Relaxed surfaces of NiGa5 (I4/mcm)

Miller indices refer to the conventional cell with roughly a = 6.3 Å, c = 9.6 Å. A slab's termination, or an adsorbate's site, needn't be the most stable one. Unless it was free, the lattice is the bulk crystal's, which may come from another functional.

A (110) slab (30 Ga and 6 Ni atoms), relaxed in PBEsol with the first 12 atoms held:
36
Lattice="6.5283 0 0 -0.5713 6.5033 0 0 0 25.879" pbc="T T F"
Ga 2.501 0.699 11.4
Ga 0.477 2.553 11.4
Ga 0 0 12.275
Ni 4.753 1.626 12.275
Ga 2.978 3.252 12.275
Ni 1.204 4.877 12.275
Ga 5.48 3.95 13.15
Ga 3.456 5.804 13.15
Ga 6.107 1.572 14.479
Ga 3.399 1.679 14.479
Ga 1.375 3.533 14.479
Ga 1.032 6.222 14.479
Ga 5.516 3.917 7.233
Ga 3.42 5.838 7.233
Ga 0.034 0.037 7.697
Ga 2.944 3.214 7.697
Ni 4.753 1.626 8.023
Ni 1.204 4.877 8.023
Ga 2.455 0.741 8.731
Ga 0.523 2.511 8.731
Ga 4.944 0.268 10.084
Ga 4.563 2.983 10.084
Ga 2.573 4.807 10.084
Ga -0.165 4.948 10.084
Ga 5.46 3.969 15.812
Ga 3.476 5.786 15.812
Ni 4.753 1.626 16.576
Ni 1.204 4.877 16.576
Ga 2.996 3.27 16.819
Ga 5.94 6.485 16.819
Ga 2.547 0.657 17.573
Ga 0.432 2.594 17.573
Ga 4.911 0.343 19.021
Ga 4.596 2.909 19.021
Ga 2.495 4.833 19.021
Ga -0.088 4.922 19.021

A (110) slab (60 Ga and 12 Ni atoms), relaxed in PBEsol with the first 28 atoms held:
72
Lattice="6.5283 0 0 1.1427 13.0065 0 0 0 27.2088" pbc="T T F"
Ga 1.049 3.95 11.4
Ga 3.073 5.804 11.4
Ga 1.62 10.454 11.4
Ga 3.644 12.308 11.4
Ga 0 0 12.275
Ni 1.775 1.626 12.275
Ga 3.55 3.252 12.275
Ni 5.325 4.877 12.275
Ga 0.571 6.503 12.275
Ni 2.346 8.129 12.275
Ga 4.121 9.755 12.275
Ni 5.896 11.381 12.275
Ga 4.027 0.699 13.15
Ga 6.051 2.553 13.15
Ga 4.598 7.202 13.15
Ga 6.622 9.056 13.15
Ga 1.603 0.282 14.479
Ga 1.947 2.97 14.479
Ga 3.971 4.824 14.479
Ga 6.679 4.931 14.479
Ga 2.174 6.785 14.479
Ga 2.518 9.473 14.479
Ga 4.542 11.327 14.479
Ga 7.25 11.434 14.479
Ga 4.027 0.699 15.809
Ga 6.051 2.553 15.809
Ga 4.598 7.202 15.809
Ga 6.622 9.056 15.809
Ga 3.948 0.717 7.371
Ga 6.116 2.519 7.386
Ga 3.558 3.38 7.78
Ga 3.681 6.243 7.845
Ga 0.676 6.481 7.755
Ga 3.988 9.772 7.761
Ga 0.993 9.998 7.833
Ga 7.652 12.864 7.787
Ni 1.773 1.62 8.066
Ni 5.519 4.802 8.06
Ni 2.335 8.12 8.069
Ni 5.69 11.446 8.057
Ga 1.251 4.041 8.747
Ga 3.43 12.206 8.745
Ga 0.406 1.572 10.1
Ga 3.148 1.674 10.098
Ga 5.139 3.51 10.102
Ga 5.49 6.229 10.056
Ga 0.974 8.084 10.059
Ga 3.708 8.171 10.053
Ga 5.715 10.024 10.053
Ga 6.081 12.746 10.096
Ni 1.807 1.621 16.62
Ni 5.343 4.872 16.596
Ni 2.331 8.105 16.601
Ni 5.871 11.368 16.608
Ga 7.045 6.547 16.741
Ga 4.077 9.747 16.71
Ga 6.503 0.03 16.76
Ga 3.599 3.232 16.786
Ga 1.05 3.961 17.559
Ga 3.093 5.827 17.582
Ga 3.731 12.333 17.551
Ga 1.508 10.369 17.682
Ga 3.265 1.646 19.023
Ga 0.625 1.682 18.994
Ga 5.239 3.597 19.029
Ga 5.438 6.155 19.006
Ga 0.977 7.944 19.023
Ga 3.575 8.172 18.964
Ga 5.522 10.04 18.99
Ga 6.137 12.599 19.008
Ga 2.341 12.164 19.75
Ga 1.115 10.061 20.613

A (211) slab (80 Ga and 16 Ni atoms), relaxed in PBEsol:
96
Lattice="10.9726 0 0 2.8644 12.7386 0 0 0 24.695" pbc="T T F"
Ga 5.2 8.476 6.955
Ga 11.1 7.796 7.369
Ga 4.304 4.926 7.655
Ga 8.634 6.622 7.825
Ni 6.178 6.444 7.927
Ni 4.562 0.063 8.107
Ga 6.602 1.188 8.124
Ga 10.551 1.793 8.055
Ga 2.952 9.458 8.098
Ga 5.949 10.885 8.09
Ga 8.788 10.91 8.243
Ga 6.979 4.195 8.259
Ga 1.832 6.007 8.29
Ga 11.415 10.317 8.291
Ga 3.304 12.025 8.316
Ga 4.28 2.499 8.393
Ga 1.624 3.395 8.351
Ga 9.836 4.384 8.699
Ga 7.14 8.573 8.8
Ga 2.465 0.736 9.082
Ni 8.375 2.387 9.106
Ga 4.113 7.17 9.116
Ni 9.559 8.78 9.137
Ga 11.774 12.721 9.154
Ga 10.663 6.767 9.855
Ga 6.411 6.218 10.287
Ni 11.741 4.684 10.409
Ga 3.307 4.861 10.45
Ni 13.135 11.029 10.404
Ga 7.799 12.673 10.413
Ga 4.71 11.17 10.561
Ga 11.471 9.171 10.731
Ga 10.092 2.695 10.84
Ga 3.173 8.945 10.912
Ga 7.082 1.326 10.991
Ga 7.594 3.915 10.983
Ga 8.922 10.318 10.984
Ga 1.788 2.617 11.051
Ga 8.423 7.662 11.106
Ga 4.538 2.501 11.199
Ga 5.934 8.88 11.237
Ga 0.198 0.371 11.377
Ga 1.718 6.74 11.568
Ni 2.806 0.564 11.722
Ni 4.289 6.967 11.676
Ga 11.115 11.777 11.714
Ga 9.642 5.33 11.807
Ga 5.311 4.899 12.288
Ga 6.754 11.291 12.407
Ga 13.395 10.86 12.888
Ni 6.395 2.887 12.973
Ga 11.923 4.413 12.981
Ni 7.775 9.223 13.019
Ga 10.347 9.45 13.127
Ga 9.002 3.08 13.318
Ga 4.663 0.95 13.496
Ga 6.131 7.31 13.458
Ga 7.413 0.834 13.644
Ga 3.642 8.528 13.589
Ga 2.119 2.125 13.704
Ga 3.143 5.872 13.711
Ga 4.471 12.275 13.712
Ga 8.892 7.245 13.783
Ga 10.081 0.756 13.855
Ga 11.566 7.019 13.964
Ga 7.355 5.02 14.134
Ga 8.758 11.329 14.245
Ga 4.266 3.517 14.282
Ni 9.903 5.161 14.292
Ni 11.296 11.506 14.286
Ga 5.653 9.972 14.408
Ga 12.374 9.423 14.84
Ga 11.264 3.468 15.541
Ni 0.826 1.064 15.589
Ga 6.735 2.715 15.613
Ni 2.506 7.41 15.558
Ga 7.951 9.019 15.579
Ga 4.924 7.616 15.895
Ga 13.201 11.806 15.996
Ga 7.577 0.057 16.344
Ga 4.92 0.953 16.302
Ga 8.761 4.165 16.379
Ga 11.623 5.873 16.404
Ga 10.233 10.183 16.405
Ga 5.086 11.995 16.436
Ga 3.277 5.28 16.452
Ga 9.622 1.659 16.64
Ga 2.599 2.264 16.572
Ni 4.639 3.388 16.588
Ga 6.116 5.305 16.606
Ga 9.113 6.732 16.597
Ni 5.887 9.746 16.768
Ga 3.43 9.568 16.87
Ga 7.761 11.264 17.04
Ga 11.938 8.394 17.326
Ga 6.865 7.714 17.74

A (100) slab (40 Ga and 8 Ni atoms), relaxed in PBEsol:
48
Lattice="6.2361 0 0 0 9.628 0 0 0 25.2148" pbc="T T F"
Ga 2.114 1.511 6.948
Ga 4.122 3.303 6.948
Ga 4.122 6.325 6.948
Ga 2.114 8.117 6.948
Ga 6.188 0 7.676
Ga 0.048 4.814 7.676
Ni 0 2.407 8.041
Ni 0 7.221 8.041
Ga 4.099 1.348 8.88
Ga 2.137 3.466 8.88
Ga 2.137 6.162 8.88
Ga 4.099 8.28 8.88
Ga 0.949 1.331 10.063
Ga 5.287 3.483 10.063
Ga 5.287 6.145 10.063
Ga 0.949 8.297 10.063
Ga 3.128 0 11.033
Ga 3.108 4.814 11.033
Ni 3.118 2.407 11.096
Ni 3.118 7.221 11.096
Ga 5.298 1.384 11.96
Ga 0.938 3.43 11.96
Ga 0.938 6.198 11.96
Ga 5.298 8.244 11.96
Ga 2.18 1.384 13.255
Ga 4.056 3.43 13.255
Ga 4.056 6.198 13.255
Ga 2.18 8.244 13.255
Ni 0 2.407 14.119
Ni 0 7.221 14.119
Ga 0.01 0 14.182
Ga 6.226 4.814 14.182
Ga 4.067 1.331 15.152
Ga 2.169 3.483 15.152
Ga 2.169 6.145 15.152
Ga 4.067 8.297 15.152
Ga 0.981 1.348 16.334
Ga 5.256 3.466 16.334
Ga 5.256 6.162 16.334
Ga 0.981 8.28 16.334
Ni 3.118 2.407 17.174
Ni 3.118 7.221 17.174
Ga 3.07 0 17.539
Ga 3.166 4.814 17.539
Ga 5.232 1.511 18.267
Ga 1.004 3.303 18.267
Ga 1.004 6.325 18.267
Ga 5.232 8.117 18.267

A (001) slab (30 Ga and 6 Ni atoms), relaxed in PBEsol:
36
Lattice="6.2361 0 0 0 6.2361 0 0 0 28.4219" pbc="T T F"
Ga 0 0 7.109
Ga 2.191 1.005 8.306
Ga 5.231 2.191 8.306
Ga 1.005 4.045 8.306
Ga 4.045 5.231 8.306
Ni 3.118 3.118 9.348
Ni 0 0 9.63
Ga 4.072 0.936 10.403
Ga 0.936 2.165 10.403
Ga 5.3 4.072 10.403
Ga 2.165 5.3 10.403
Ga 3.118 3.118 11.751
Ga 0 0 11.902
Ga 4.031 0.968 13.164
Ga 0.968 2.205 13.164
Ga 5.268 4.031 13.164
Ga 2.205 5.268 13.164
Ni 0 0 14.211
Ni 3.118 3.118 14.211
Ga 2.205 0.968 15.258
Ga 5.268 2.205 15.258
Ga 0.968 4.031 15.258
Ga 4.031 5.268 15.258
Ga 0 0 16.52
Ga 3.118 3.118 16.671
Ga 2.165 0.936 18.019
Ga 5.3 2.165 18.019
Ga 0.936 4.072 18.019
Ga 4.072 5.3 18.019
Ni 0 0 18.792
Ni 3.118 3.118 19.074
Ga 4.045 1.005 20.116
Ga 1.005 2.191 20.116
Ga 5.231 4.045 20.116
Ga 2.191 5.231 20.116
Ga 0 0 21.313
